Relaxed structures: Ni13In9 with Zn on 6 of 13 Ni sites and Al on 3 of 9 In sites

The cell and atoms relaxed within their starting symmetry. The learned potential PET-MAD chose the sites of any additives.

The crystal (Al3In6Ni7Zn6), relaxed in r2SCAN:
22
Lattice="6.8355 0.3263 0.3064 -1.1448 6.6666 0.3046 -2.5008 -3.0726 7.092" pbc="T T T"
Zn -1.091 6.646 0.349
Al 2.916 3.788 0.466
Zn 5.015 2.085 0.576
In 2.478 0.883 1.236
Ni 0.722 2.894 1.599
Al 5.387 4.42 1.683
Ni 3.735 6.171 1.894
Ni 3.626 2.881 2.586
In -0.831 0.916 2.745
In 1.715 4.836 2.926
Ni 3.533 0.423 3.74
Zn -0.481 3.453 3.815
Zn 1.686 2.024 3.899
Zn 4.185 5.082 4.045
In 1.2 -0.662 4.892
Al 4.116 2.506 4.988
Ni -0.323 1.419 5.298
In -2.101 -0.595 5.782
Ni -1.663 3.978 5.909
Ni 2.466 1.194 6.242
In 0.883 3.357 6.418
Zn -1.874 1.83 7.162
